Relaxed point defects in As4Se3 (Pnma)

Each is one defect in a periodic cell, named by the atoms that it adds and removes. Nearby atoms may have rearranged, and its site needn't be the most stable one. Unless it was free, the lattice is the bulk crystal's, which may come from another functional.

One As vacancy (As31Se24, charge +1), relaxed in r2SCAN+rVV10:
55
Lattice="-9.4779 -7.9801 0 9.4779 -7.9801 0 0 -7.9801 10.499" pbc="T T T"
Se -2.303 -12.549 0.317
As 3.096 -10.015 0.781
As -6.439 -9.897 0.751
Se -3.132 -7.824 0.848
Se 6.273 -8.132 0.933
As 0.21 -5.942 0.94
Se -3.207 -4.215 0.943
Se 0.671 -1.801 1.144
Se 0.742 -10.045 1.189
As -1.379 -7.26 2.33
As -1.266 -13.198 2.389
As -1.429 -4.769 2.395
As -1.507 -15.483 2.457
As -5.78 -12.909 2.849
As 3.29 -15.117 2.886
As 3.307 -12.63 2.928
As 3.448 -7.388 3.055
Se -7.62 -12.044 4.045
Se 5.751 -10.054 4.013
Se -3.944 -9.913 4.037
As 4.921 -13.907 4.321
Se 1.482 -7.652 4.328
Se 1.525 -15.663 4.354
Se 1.574 -12.071 4.427
As -4.482 -14.145 4.575
As -1.606 -9.956 4.57
As -1.425 -18.101 4.691
As 1.488 -5.723 5.732
As 1.563 -13.895 5.97
Se -1.612 -11.783 6.114
As -5.003 -9.992 6.137
As 4.59 -9.875 6.065
Se -1.443 -16.214 6.173
Se -1.611 -8.165 6.167
Se 7.859 -11.827 6.329
Se 3.911 -13.932 6.459
Se -5.748 -13.861 6.552
As -3.322 -16.61 7.549
As -3.39 -11.277 7.576
As -3.38 -8.79 7.588
As 6.028 -11.119 7.653
As 1.446 -19.058 8.101
As 1.361 -11.101 8.145
As 1.493 -8.605 8.11
As 1.44 -16.56 8.216
Se -1.122 -21.856 9.222
Se -0.832 -13.884 9.322
As -0.206 -17.861 9.532
As -0.25 -9.768 9.475
Se 3.175 -19.684 9.587
As 6.107 -14.607 9.572
Se -6.28 -16.096 9.666
Se 3.01 -11.73 9.721
Se 3.107 -16.066 9.833
As -3.167 -13.959 9.822

One As vacancy (As31Se24, charge -1), relaxed in r2SCAN+rVV10:
55
Lattice="-9.4779 -7.9801 0 9.4779 -7.9801 0 0 -7.9801 10.499" pbc="T T T"
As -6.166 -9.904 0.48
As 3.123 -9.942 0.709
Se 6.419 -7.954 0.772
Se -3.155 -4.114 0.826
As 0.253 -14.018 0.89
Se -3.2 -7.715 0.915
Se 0.914 -2.259 0.871
As 0.191 -5.941 0.996
Se -3.172 -12.315 1.102
Se 0.779 -9.983 1.181
As -1.286 -15.434 2.249
As -1.455 -7.153 2.401
As -1.434 -4.648 2.359
As -1.346 -12.954 2.462
As 3.375 -7.126 2.759
As 3.164 -15.149 2.941
As -6.128 -12.611 2.872
As 3.363 -12.662 2.993
Se -3.94 -9.94 3.994
Se 5.42 -9.948 4.224
Se 1.611 -7.767 4.194
As -4.527 -13.921 4.259
Se -7.909 -12.147 4.349
As 4.889 -14.057 4.364
Se 1.404 -15.58 4.455
Se 1.688 -11.989 4.513
As -1.605 -10.03 4.519
As -1.707 -17.826 4.644
As 1.575 -6.04 5.85
As 1.573 -13.803 6.056
Se -1.647 -11.852 6.064
Se 8.01 -11.736 6.074
As -4.953 -9.951 6.128
Se -1.546 -8.245 6.111
Se -1.793 -16.139 6.361
Se -5.564 -14.052 6.376
As 4.465 -10.246 6.417
Se 3.908 -14.022 6.511
As -3.381 -11.257 7.542
As -3.317 -8.767 7.578
As 6.245 -11.422 7.684
As -3.46 -16.926 7.862
As 1.413 -19.24 8.149
As 1.37 -16.74 8.123
As 1.337 -8.645 8.085
Se -0.866 -21.843 9.317
As -0.082 -9.986 9.254
Se -0.782 -13.945 9.353
Se 3.721 -11.493 9.351
As -0.226 -17.997 9.548
Se 3.109 -16.14 9.604
Se -6.488 -15.899 9.619
Se 3.168 -19.745 9.656
As -3.132 -13.936 9.788
As 6.294 -13.978 9.872

One As vacancy (As31Se24, charge -2, atomic moments summing to 0.5 μB), relaxed in r2SCAN+rVV10:
55
Lattice="-9.4779 -7.9801 0 9.4779 -7.9801 0 0 -7.9801 10.499" pbc="T T T"
As -6.202 -9.802 0.449
Se 0.869 -2.192 0.587
As 3.144 -9.943 0.712
Se -3.179 -4.078 0.833
As 0.27 -14.286 0.85
Se 6.24 -7.853 0.883
Se -3.007 -12.224 1.011
Se -3.202 -7.663 1.022
As 0.201 -5.826 1.001
Se 0.807 -9.962 1.233
As -1.404 -15.421 2.31
As -1.203 -12.946 2.354
As -1.416 -7.05 2.445
As -1.425 -4.542 2.359
As 3.253 -7.204 2.747
As -6.152 -12.675 2.816
As 3.063 -14.984 2.95
As 3.323 -12.506 3.122
Se -4.166 -9.878 4.034
As -4.558 -14.045 4.155
Se -7.851 -12.117 4.336
Se 5.463 -9.959 4.291
Se 1.528 -7.785 4.257
As 4.845 -14.002 4.383
As -1.804 -10.043 4.385
Se 1.336 -15.467 4.487
As -1.687 -17.773 4.684
Se 1.685 -11.872 4.701
Se -1.807 -11.939 5.848
As 1.603 -6.076 5.94
Se -1.575 -8.338 6.042
Se 8.12 -11.712 6.092
As 1.577 -13.758 6.16
As -5.038 -9.939 6.227
Se -5.507 -14.139 6.32
Se -1.818 -16.105 6.437
Se 3.915 -14.071 6.552
As 4.505 -10.344 6.573
As -3.419 -11.361 7.464
As -3.249 -8.886 7.611
As 6.396 -11.479 7.755
As 1.783 -8.645 7.814
As -3.409 -17.003 7.974
As 1.323 -16.857 8.125
As 1.362 -19.354 8.246
As 0.075 -9.905 8.868
Se -0.851 -22.163 9.275
Se 3.832 -11.368 9.302
Se -0.809 -13.893 9.376
Se 3.102 -16.198 9.544
As -0.253 -18.048 9.626
Se -6.43 -15.738 9.624
Se 3.156 -19.815 9.737
As -3.157 -13.936 9.835
As 6.312 -13.963 9.863

One Se vacancy (As32Se23, charge -2), relaxed in r2SCAN+rVV10:
55
Lattice="-9.4779 -7.9801 0 9.4779 -7.9801 0 0 -7.9801 10.499" pbc="T T T"
Se -3.092 -7.799 0.597
Se -3.099 -4.174 0.591
As 3.118 -10.141 0.747
As -6.351 -9.822 0.743
Se -3.144 -12.182 0.959
Se 6.36 -7.782 0.959
As 0.22 -5.978 1.041
As 0.29 -13.949 1.144
Se 0.766 -9.936 1.097
Se 0.774 -2.026 1.107
As -1.543 -7.223 2.273
As -1.548 -4.736 2.268
As -1.317 -15.229 2.549
As -1.333 -12.696 2.55
As 3.459 -7.232 2.847
As -6.03 -12.706 2.852
As 3.458 -15.144 3.023
As 3.464 -12.829 3.003
Se 5.66 -10.057 3.931
Se -3.796 -9.889 3.927
As -4.449 -13.956 4.309
Se -7.819 -12.165 4.305
Se 1.673 -7.782 4.302
Se 1.042 -15.772 4.482
Se 1.029 -12.192 4.455
As -1.514 -17.871 4.631
As -1.494 -10.071 4.629
As 4.162 -13.97 4.989
As 1.582 -13.969 5.905
As -4.986 -9.563 5.947
As 1.651 -5.985 5.88
Se 7.993 -11.879 5.997
As 4.472 -10.387 5.95
Se -1.473 -8.092 6.01
Se -1.772 -16.268 6.386
Se -5.488 -13.963 6.429
Se -1.762 -11.675 6.38
As 6.12 -16.333 7.407
As 6.109 -11.605 7.394
As -3.616 -17.129 7.613
As -3.604 -10.811 7.608
As 1.63 -16.784 8.038
As 1.604 -11.124 8.045
As 1.435 -19.275 8.116
As 1.427 -8.63 8.131
Se -0.54 -13.963 9.308
As -0.147 -17.872 9.414
As -0.158 -10.026 9.433
Se -0.682 -21.934 9.479
As -2.912 -13.969 9.549
Se 3.345 -16.349 9.625
Se 3.331 -11.588 9.611
Se 3.037 -19.957 9.71
Se -6.435 -15.953 9.722
As 6.415 -13.97 9.891

One Se vacancy (As32Se23, charge -1, atomic moments summing to 0.5 μB), relaxed in r2SCAN+rVV10:
55
Lattice="-9.4779 -7.9801 0 9.4779 -7.9801 0 0 -7.9801 10.499" pbc="T T T"
As 3.136 -10.117 0.743
As -6.334 -9.837 0.741
Se -3.135 -7.777 0.718
Se -3.152 -4.195 0.711
Se -3.146 -12.164 0.887
Se 6.351 -7.79 0.889
As 0.214 -5.979 0.957
As 0.243 -13.953 1.06
Se 0.788 -9.973 1.146
Se 0.795 -1.987 1.153
As -1.474 -7.224 2.296
As -1.485 -4.738 2.285
As -1.391 -15.219 2.442
As -1.403 -12.703 2.44
As -6.057 -12.708 2.862
As 3.431 -7.23 2.856
As 3.348 -15.199 3.082
As 3.345 -12.762 3.07
Se 5.658 -10.022 3.941
Se -3.798 -9.922 3.947
As -4.453 -13.956 4.291
Se -7.834 -12.16 4.319
Se 1.658 -7.795 4.312
Se 1.257 -15.768 4.397
Se 1.25 -12.189 4.378
As -1.517 -17.918 4.615
As -1.494 -10.016 4.613
As 4.269 -13.97 4.967
As 1.716 -13.97 5.906
As 1.657 -5.991 5.882
Se 7.949 -11.899 5.996
As 4.505 -10.254 5.991
As -4.962 -9.702 5.993
Se -1.504 -8.067 6.012
Se -1.684 -16.267 6.339
Se -1.677 -11.67 6.332
Se -5.481 -13.962 6.412
As 6.116 -16.406 7.421
As 6.098 -11.544 7.414
As -3.518 -17.052 7.629
As -3.513 -10.898 7.627
As 1.411 -19.263 8.128
As 1.55 -16.772 8.101
As 1.525 -11.147 8.096
As 1.413 -8.653 8.15
Se -0.666 -13.967 9.266
Se -0.727 -21.932 9.405
As -0.176 -17.916 9.486
As -0.182 -9.998 9.5
Se 3.291 -16.31 9.633
As -3.025 -13.969 9.636
Se 3.272 -11.616 9.618
Se 3.069 -19.909 9.681
Se -6.396 -15.992 9.694
As 6.386 -13.968 9.82

One interstitial As atom (As33Se24, charge +1), relaxed in r2SCAN+rVV10:
57
Lattice="-9.4779 -7.9801 0 9.4779 -7.9801 0 0 -7.9801 10.499" pbc="T T T"
As 3.224 -10.172 0.614
Se -3.021 -4.008 0.635
As -6.283 -9.781 0.669
Se 6.26 -7.856 0.842
Se -3.185 -12.228 0.852
As 0.142 -14.074 1.062
Se 0.916 -10.6 1.084
Se -3.315 -7.617 1.066
As 0.535 -4.903 1.071
Se 0.844 -1.713 1.177
As 0.328 -7.348 1.473
As -1.54 -15.298 2.412
As -1.507 -12.8 2.412
As -1.53 -4.496 2.393
As -1.774 -6.988 2.748
As -5.937 -12.717 2.828
As 3.534 -7.252 2.751
As 3.209 -15.205 2.972
As 3.428 -12.729 2.996
Se -3.838 -9.951 3.987
Se 1.589 -7.817 4.043
Se -7.857 -12.175 4.139
Se 5.584 -9.96 4.122
Se 1.412 -15.646 4.433
As 4.897 -14.114 4.44
As -4.502 -14.036 4.37
Se 1.719 -12.054 4.464
As -1.52 -9.848 4.591
As -1.553 -17.873 4.662
As 1.43 -6.019 5.67
As 1.56 -13.869 6.024
Se -1.429 -11.791 5.984
As -4.918 -10.204 6.073
Se 7.985 -11.736 6.188
As 4.544 -10.053 6.238
Se -1.64 -16.112 6.285
Se -1.675 -8.224 6.339
Se -5.765 -14.132 6.371
Se 3.885 -14.07 6.571
As -3.273 -11.498 7.423
As 6.171 -11.303 7.639
As -3.375 -16.789 7.731
As -3.443 -9.022 7.691
As 1.573 -19.338 7.947
As 1.407 -8.629 8.091
As 1.327 -16.861 8.151
As 1.424 -11.121 8.153
Se -0.777 -22.027 9.386
Se 3.404 -19.801 9.386
As -0.135 -18.395 9.474
Se -6.342 -15.978 9.583
Se 3.223 -11.599 9.612
As -0.195 -9.819 9.551
Se 3.013 -16.238 9.688
Se -0.466 -14.228 9.746
As -2.92 -13.992 9.837
As 6.346 -14.028 9.767

One interstitial As atom (As33Se24, charge +3), loosely relaxed in r2SCAN+rVV10:
57
Lattice="-9.4779 -7.9801 0 9.4779 -7.9801 0 0 -7.9801 10.499" pbc="T T T"
As -0.184 -15.891 0.304
As 3.111 -10.036 0.638
Se 6.738 -7.928 0.713
As -6.585 -9.854 0.827
Se -3.312 -7.869 0.812
Se -3.252 -4.243 0.827
Se 0.593 -10.175 0.971
As 0.084 -6.109 0.957
Se 0.505 -2.413 1.028
As 0.528 -12.718 1.144
Se -3.217 -12.351 1.221
As -1.585 -7.34 2.331
As -1.555 -4.856 2.364
As -1.194 -15.35 2.56
As 3.269 -15.067 2.746
As -1.385 -12.843 2.68
As 3.52 -12.586 2.94
As 3.557 -7.141 2.87
As -6.204 -12.649 2.983
Se -3.707 -9.975 3.998
Se 1.404 -15.591 4.131
Se 5.61 -9.936 4.05
Se 1.781 -7.938 4.196
Se 1.687 -11.977 4.325
As 4.9 -14.093 4.351
Se -8.076 -12.352 4.366
As -4.542 -13.792 4.454
As -1.552 -18.073 4.633
As -1.435 -9.706 4.709
As 1.429 -13.857 5.795
As 1.507 -6.236 5.86
As -4.899 -10.122 6.031
Se 7.82 -11.988 6.08
As 4.528 -10.024 6.145
Se -1.515 -16.35 6.303
Se -1.364 -11.526 6.286
Se -1.785 -7.927 6.265
Se 3.729 -14.112 6.407
Se -5.674 -14.031 6.507
As 6.069 -11.412 7.542
As 5.911 -16.699 7.592
As -3.309 -11.204 7.601
As -3.348 -16.906 7.69
As 1.498 -18.928 7.838
As 1.232 -9.04 7.984
As 1.836 -11.437 8.071
As 1.436 -16.465 8.16
As -0.293 -17.863 9.246
As -0.236 -10.728 9.213
Se -0.914 -14.053 9.309
Se 3.147 -19.643 9.408
Se -0.491 -21.4 9.568
Se -6.919 -16.037 9.721
As -3.264 -14.028 9.756
Se 3.433 -11.606 9.819
Se 3.021 -16.022 9.88
As 6.581 -13.793 9.88

One interstitial As atom (As33Se24, charge -1), relaxed in r2SCAN+rVV10:
57
Lattice="-9.4779 -7.9801 0 9.4779 -7.9801 0 0 -7.9801 10.499" pbc="T T T"
As -6.261 -10.033 0.479
As 3.24 -9.973 0.677
Se 6.457 -8.131 0.706
Se -3.155 -4.163 0.837
Se -4.003 -12.638 0.876
Se -3.147 -7.748 0.855
As 0.226 -5.95 0.886
As 0.32 -14.292 0.972
Se 0.911 -9.948 1.188
Se 0.923 -2.058 1.161
As -2.15 -11.379 1.589
As -1.405 -15.425 2.32
As -1.366 -7.217 2.317
As -1.394 -4.719 2.317
As 3.331 -15.032 2.848
As -0.86 -13.077 2.781
As 3.341 -7.058 2.762
As -6.347 -12.554 2.88
As 3.515 -12.551 3.002
Se -4.165 -9.853 4.127
Se 5.623 -9.808 4.12
As -4.573 -13.717 4.174
As 5.067 -14 4.3
As -1.81 -10.19 4.28
Se 1.668 -7.796 4.268
Se 1.601 -15.574 4.363
Se -8.054 -12.171 4.478
As -1.523 -18.003 4.636
Se 1.904 -11.913 4.595
Se -1.801 -11.978 5.919
As 1.612 -6.075 5.947
As 1.743 -13.841 6.008
Se -1.362 -8.335 5.976
Se -1.418 -16.236 6.245
Se 7.817 -11.866 6.166
As 4.581 -9.825 6.241
Se -5.509 -13.91 6.35
As -4.884 -9.725 6.37
Se 4.09 -14.059 6.45
As -3.319 -11.236 7.565
As 6.085 -11.23 7.637
As -2.982 -8.741 7.609
As -3.222 -16.712 7.698
As 1.189 -11.006 7.994
As 1.415 -19.151 8.128
As 1.476 -16.653 8.147
As 1.279 -8.531 8.162
Se -0.804 -13.895 9.262
Se 3.038 -11.721 9.28
Se -0.907 -21.67 9.458
Se -6.294 -16.108 9.527
Se 3.144 -19.777 9.615
As -0.159 -17.877 9.578
Se 3.313 -16.176 9.565
As -0.273 -9.838 9.627
As 6.282 -14.264 9.691
As -3.145 -13.939 9.753

One interstitial As atom (As33Se24, charge -3), loosely relaxed in r2SCAN+rVV10:
57
Lattice="-9.4779 -7.9801 0 9.4779 -7.9801 0 0 -7.9801 10.499" pbc="T T T"
As -6.249 -9.98 0.633
Se -3.346 -12.311 0.652
Se -3.196 -7.847 0.675
As 3.141 -9.987 0.788
Se 6.422 -8.22 0.752
Se -3.074 -3.901 0.857
As 0.081 -13.997 1.001
As 0.209 -5.942 0.97
Se 0.882 -1.969 1.112
Se 0.803 -10.022 1.359
As -2.521 -10.045 1.782
As -1.482 -15.342 2.34
As -1.656 -12.835 2.313
As -1.457 -7.149 2.306
As -1.333 -4.692 2.376
As 3.394 -12.85 2.862
As -6.047 -7.365 2.949
As 3.44 -7.022 2.894
As -6.059 -12.508 3.033
Se -3.785 -9.944 3.846
Se 5.552 -9.975 4.037
Se 1.554 -12.286 4.256
Se 1.626 -7.696 4.253
Se 1.653 -15.892 4.416
As 4.984 -14.034 4.366
As -1.575 -17.989 4.534
As -4.5 -13.814 4.458
Se -7.855 -12.049 4.498
As -1.468 -9.916 4.734
As 1.575 -14.015 5.904
As 1.557 -5.99 5.929
Se -1.568 -16.167 6.098
Se 7.863 -11.792 6.143
Se -1.4 -11.839 6.158
As 4.538 -9.944 6.164
Se -1.439 -8.07 6.259
As -4.959 -9.982 6.426
Se -5.602 -13.964 6.545
Se 3.905 -13.973 6.476
As -3.341 -16.661 7.585
As -3.391 -11.284 7.611
As 6.113 -11.198 7.618
As -3.367 -8.836 7.719
As 1.411 -11.215 8.078
As 1.438 -8.706 8.078
As 1.333 -19.231 8.295
As 1.291 -16.733 8.293
Se -0.811 -13.736 9.239
Se -0.867 -22.116 9.281
Se -6.227 -16.167 9.54
As -0.177 -9.945 9.495
Se 3.19 -11.793 9.558
Se 3.135 -19.771 9.719
Se 3.075 -16.156 9.726
As 6.295 -14.385 9.707
As -0.27 -18.014 9.754
As -3.102 -13.639 9.773

One interstitial As atom (As33Se24, charge +2, atomic moments summing to 0.6 μB), loosely relaxed in r2SCAN+rVV10:
57
Lattice="-9.4779 -7.9801 0 9.4779 -7.9801 0 0 -7.9801 10.499" pbc="T T T"
As -0.088 -15.711 0.569
As 3.08 -9.977 0.659
Se 6.629 -7.925 0.659
As -6.397 -9.808 0.778
Se -3.264 -4.236 0.847
As 0.514 -13.138 0.868
Se -3.324 -7.842 0.873
As 0.086 -6.096 0.876
Se 0.667 -10.064 1.01
Se -3.167 -12.331 1.218
Se 0.712 -2.308 1.158
As -1.53 -7.309 2.316
As -1.506 -4.822 2.316
As -1.472 -15.428 2.629
As -1.289 -12.918 2.559
As 3.167 -15.121 2.78
As 3.545 -7.082 2.831
As 3.413 -12.628 2.915
As -6.166 -12.587 3.006
Se -3.69 -9.978 4.027
Se 5.546 -9.941 4.057
Se 1.753 -7.875 4.144
Se 1.339 -15.619 4.207
As 4.847 -14.11 4.303
As -4.523 -13.794 4.442
Se -8.04 -12.293 4.391
Se 1.648 -12.001 4.358
As -1.603 -18.081 4.587
As -1.406 -9.764 4.713
As 1.432 -13.866 5.847
As 1.532 -6.208 5.847
Se 7.756 -12.012 6.01
As -4.872 -10.083 6.068
As 4.487 -10.03 6.164
Se -1.716 -7.951 6.238
Se -1.555 -16.373 6.272
Se -1.356 -11.545 6.323
Se 3.753 -14.116 6.396
Se -5.644 -14.053 6.496
As 6.037 -11.44 7.515
As 5.976 -16.664 7.596
As -3.286 -11.174 7.641
As -3.356 -16.938 7.69
As 1.473 -18.949 7.9
As 1.242 -9.07 8.047
As 1.472 -16.471 8.134
As 1.758 -11.491 8.182
Se -0.692 -21.405 9.322
As -0.239 -17.798 9.336
Se -0.971 -14.066 9.257
Se 3.166 -19.606 9.423
As -0.189 -10.624 9.428
Se -6.752 -16.064 9.626
Se 3.127 -16.025 9.768
As -3.299 -14.029 9.785
Se 3.466 -11.645 9.817
As 6.441 -13.808 9.867

One interstitial Se atom (As32Se25, charge +2), relaxed in r2SCAN+rVV10:
57
Lattice="-9.4779 -7.9801 0 9.4779 -7.9801 0 0 -7.9801 10.499" pbc="T T T"
Se 6.617 -8.356 0.625
As 3.159 -10.019 0.689
As -6.492 -9.863 0.738
Se -3.235 -7.72 0.805
Se -3.278 -4.119 0.873
As 0.099 -5.875 1.046
Se 0.473 -2.189 0.973
As 0.391 -14.315 1.067
Se -1.39 -11.138 1.061
Se 0.824 -9.427 1.076
Se -3.217 -12.808 1.291
As -0.9 -16.222 1.966
As -1.547 -7.186 2.368
As -1.595 -4.696 2.428
As -1.028 -12.915 2.605
As 3.396 -12.693 2.754
As 3.467 -15.187 2.888
As -6.158 -12.631 3.022
As 3.416 -7.142 2.961
Se -3.785 -9.99 3.92
Se 1.492 -12.11 4.069
Se 1.582 -15.745 4.221
Se 5.633 -9.948 4.179
As 4.899 -13.814 4.381
Se -7.972 -12.142 4.435
Se 1.633 -7.764 4.364
As -4.542 -13.86 4.471
As -1.485 -9.961 4.583
As -1.532 -18.166 4.751
As 1.376 -13.885 5.717
As -4.959 -9.835 5.961
Se -1.567 -8.047 6
As 1.541 -5.992 5.975
Se -1.419 -16.351 6.314
Se 7.731 -11.983 6.312
Se -1.626 -11.646 6.283
As 4.56 -9.885 6.276
Se 3.662 -13.751 6.399
Se -5.62 -13.912 6.566
As 6.057 -16.468 7.386
As -3.476 -10.974 7.6
As -3.271 -16.73 7.735
As 6.03 -11.244 7.765
As 1.804 -16.448 8.022
As 1.405 -8.827 7.974
As 1.281 -18.898 8.064
As 1.514 -11.311 8.092
As -0.337 -10.127 9.204
Se -0.6 -21.919 9.443
As -0.092 -17.266 9.353
Se -0.837 -13.812 9.374
Se 2.814 -19.773 9.644
Se -6.508 -16.121 9.617
Se 3.506 -16.19 9.66
As 6.579 -14.291 9.825
As -3.194 -13.87 9.758
Se 3.097 -11.769 9.835

One interstitial Se atom (As32Se25, charge +4), loosely relaxed in r2SCAN+rVV10:
57
Lattice="-9.4779 -7.9801 0 9.4779 -7.9801 0 0 -7.9801 10.499" pbc="T T T"
As 0.738 -13.962 0.719
Se -2.775 -12.17 0.658
Se 6.697 -7.759 0.674
As 3.072 -10.024 0.765
As -6.413 -9.924 0.779
Se -3.213 -7.791 0.979
As 0.148 -5.986 1.013
Se -3.209 -4.176 0.965
Se 0.557 -9.988 1.163
Se 0.549 -1.976 1.182
As -0.46 -12.156 2.048
As -0.461 -15.762 2.057
Se -2.984 -13.951 2.278
As -1.447 -7.227 2.461
As -1.444 -4.73 2.453
As 3.61 -12.707 2.711
As -5.867 -7.248 2.719
As -6.084 -12.722 3.142
As 3.414 -7.228 3.138
Se 1.57 -15.807 3.925
Se 1.571 -12.122 3.915
Se -3.917 -10.003 4.095
Se 5.54 -9.962 4.105
As 4.875 -13.961 4.433
Se -7.987 -12.169 4.405
Se 1.522 -7.827 4.398
As -1.614 -18.029 4.7
As -1.595 -9.89 4.693
As -4.661 -13.955 4.794
As 1.191 -13.961 5.474
As 1.302 -6.013 5.941
Se 7.772 -11.904 6.204
As -5.02 -9.997 6.175
As 4.457 -9.97 6.194
Se -1.723 -8.038 6.198
Se -1.584 -16.257 6.299
Se 3.406 -13.957 6.323
Se -1.567 -11.654 6.301
Se -5.929 -13.974 6.779
As 5.995 -16.634 7.632
As 6.016 -11.295 7.647
As -3.41 -16.776 7.706
As -3.407 -11.152 7.697
As 1.381 -18.994 8.036
As 1.369 -8.952 8.036
As 1.321 -16.511 8.268
As 1.314 -11.433 8.289
Se -0.38 -21.949 9.105
As -0.374 -17.897 9.431
Se -0.894 -13.975 9.384
As 6.747 -13.957 9.374
As -0.38 -10.039 9.447
Se 3.055 -19.669 9.582
Se -6.439 -16.251 9.584
Se 2.965 -16.049 9.94
As -3.221 -13.969 9.886
Se 2.959 -11.885 9.963

One interstitial Se atom (As32Se25, charge -2), relaxed in r2SCAN+rVV10:
57
Lattice="-9.4779 -7.9801 0 9.4779 -7.9801 0 0 -7.9801 10.499" pbc="T T T"
Se 6.601 -8.495 0.51
As -6.23 -9.995 0.611
As 3.357 -9.917 0.568
Se -3.226 -7.606 0.804
As 0.275 -6.041 0.833
Se -2.956 -4.008 0.862
Se -3.903 -13.016 1.047
Se 0.908 -1.844 1.139
Se 1.043 -10.015 1.179
As -0.219 -14.042 1.345
Se -1.911 -10.428 1.626
As -1.396 -7.2 2.268
As -1.214 -4.705 2.302
As -1.857 -15.618 2.433
As -1.957 -12.673 2.461
As 3.347 -15.222 2.816
As 3.369 -12.731 2.793
As 3.353 -7.002 2.833
As -6.193 -12.504 3.065
Se 5.536 -9.988 4.089
Se -3.801 -9.866 4.051
As 4.986 -13.977 4.208
Se 1.56 -7.694 4.241
Se 1.609 -15.749 4.321
Se 1.634 -12.157 4.284
As -4.569 -13.855 4.415
As -1.564 -18.019 4.478
Se -7.975 -12.066 4.554
As -1.447 -9.739 4.576
As 1.649 -13.941 5.882
Se -1.486 -16.201 6.05
As 1.485 -6.024 5.968
Se -1.367 -11.649 6.08
Se 7.869 -11.835 6.18
As -4.841 -9.977 6.182
As 4.593 -9.933 6.25
Se -1.553 -8.033 6.321
Se 4.001 -13.95 6.354
Se -5.666 -14.016 6.526
As -3.229 -11.3 7.498
As -3.218 -16.662 7.584
As 6.192 -11.191 7.692
As -3.312 -8.804 7.693
As 1.48 -19.22 8.11
As 1.421 -16.73 8.082
As 1.426 -11.238 8.109
As 1.496 -8.741 8.055
Se -0.783 -13.932 9.224
Se 3.353 -19.699 9.483
Se -6.177 -16.195 9.502
Se 3.251 -16.128 9.46
As -0.137 -9.908 9.516
Se -0.924 -21.836 9.588
As -0.102 -18.003 9.596
Se 3.206 -11.817 9.558
As 6.224 -14.436 9.743
As -3.11 -13.773 9.769

One interstitial Se atom (As32Se25, charge +1, atomic moments summing to 0.5 μB), loosely relaxed in r2SCAN+rVV10:
57
Lattice="-9.4779 -7.9801 0 9.4779 -7.9801 0 0 -7.9801 10.499" pbc="T T T"
As 3.124 -10.001 0.649
Se 6.411 -8.209 0.636
As -6.215 -10.048 0.668
Se -3.278 -4.071 0.804
Se -3.193 -7.667 0.871
Se 0.814 -9.366 1.031
As 0.104 -5.796 0.989
As 0.21 -14.39 1.079
Se -1.489 -11.051 1.062
Se 0.917 -2.138 1.188
Se -3.306 -12.703 1.273
As -1.307 -15.995 2.173
As -1.565 -4.574 2.346
As -1.499 -7.066 2.401
As -1.114 -12.915 2.568
As 3.377 -12.73 2.723
As 3.36 -15.233 2.828
As -6.198 -12.699 3.006
As 3.444 -7.209 2.995
Se 1.509 -12.08 4.046
Se -3.771 -9.987 3.959
Se 1.47 -15.704 4.183
Se 5.601 -9.989 4.171
As 4.869 -13.929 4.299
As -4.522 -13.854 4.45
Se -8.009 -12.249 4.436
Se 1.704 -7.854 4.445
As -1.467 -9.99 4.622
As -1.539 -18.158 4.703
As 1.366 -13.848 5.689
As -4.939 -9.798 5.999
Se -1.508 -8.071 6.029
As 1.585 -6.054 6.025
Se 7.767 -11.991 6.245
Se -1.436 -16.358 6.279
Se 3.669 -13.785 6.331
Se -1.627 -11.649 6.342
As 4.551 -9.937 6.282
Se -5.566 -13.899 6.561
As 6.1 -16.435 7.404
As -3.268 -16.768 7.719
As 6.071 -11.291 7.727
As -3.462 -10.934 7.65
As 1.754 -16.481 7.947
As 1.224 -18.933 8.061
As 1.496 -11.324 8.127
As 1.458 -8.831 8.132
As -0.116 -17.259 9.323
Se -0.854 -13.821 9.33
Se -0.707 -21.931 9.441
Se 2.786 -19.779 9.629
Se -6.255 -16.232 9.59
Se 3.476 -16.224 9.558
Se 3.248 -11.868 9.629
As -0.12 -10.114 9.555
As 6.447 -14.18 9.8
As -3.202 -13.877 9.757

One interstitial Se atom (As32Se25, charge -1, atomic moments summing to 0.5 μB), relaxed in r2SCAN+rVV10:
57
Lattice="-9.4779 -7.9801 0 9.4779 -7.9801 0 0 -7.9801 10.499" pbc="T T T"
As -6.207 -10.019 0.583
As 3.375 -9.89 0.581
Se 6.577 -8.379 0.753
As 0.245 -6.076 0.833
Se -2.927 -3.945 0.754
Se -3.289 -7.506 0.882
Se -3.885 -12.946 0.958
Se 0.932 -1.893 1.144
As -0.178 -13.792 1.229
Se 1.066 -10.05 1.179
Se -1.918 -10.339 1.635
As -1.214 -4.627 2.235
As -1.316 -15.681 2.333
As -1.448 -7.111 2.331
As -1.979 -12.545 2.425
As 3.315 -15.252 2.806
As 3.395 -12.759 2.786
As 3.323 -6.986 2.802
As -6.21 -12.492 3.051
Se 5.515 -9.992 4.134
Se -3.849 -9.781 4.093
As 4.969 -14.047 4.209
Se 1.55 -7.714 4.207
Se 1.567 -15.76 4.312
Se 1.657 -12.151 4.256
As -4.588 -13.847 4.386
As -1.611 -18.083 4.612
Se -7.983 -12.091 4.553
As -1.49 -9.594 4.561
As 1.626 -13.933 5.858
Se -1.315 -11.602 5.912
As 1.478 -6.067 5.946
Se -1.506 -16.283 6.182
Se 7.829 -11.895 6.197
As -4.836 -10.051 6.22
As 4.555 -9.973 6.286
Se 3.969 -14.018 6.351
Se -1.636 -8.035 6.443
Se -5.665 -14.071 6.488
As -3.157 -11.447 7.382
As -3.258 -16.767 7.692
As 6.114 -11.291 7.704
As -3.297 -8.99 7.819
As 1.581 -19.172 8.071
As 1.448 -16.684 8.1
As 1.339 -11.235 8.096
As 1.45 -8.739 8.06
Se -0.806 -14.01 9.219
Se 3.466 -19.616 9.436
Se -0.925 -21.867 9.492
Se -6.205 -16.211 9.49
Se 3.21 -16.039 9.547
Se 3.136 -11.835 9.528
As -0.17 -9.893 9.545
As -0.041 -18.027 9.571
As -3.131 -13.77 9.74
As 6.252 -14.477 9.764
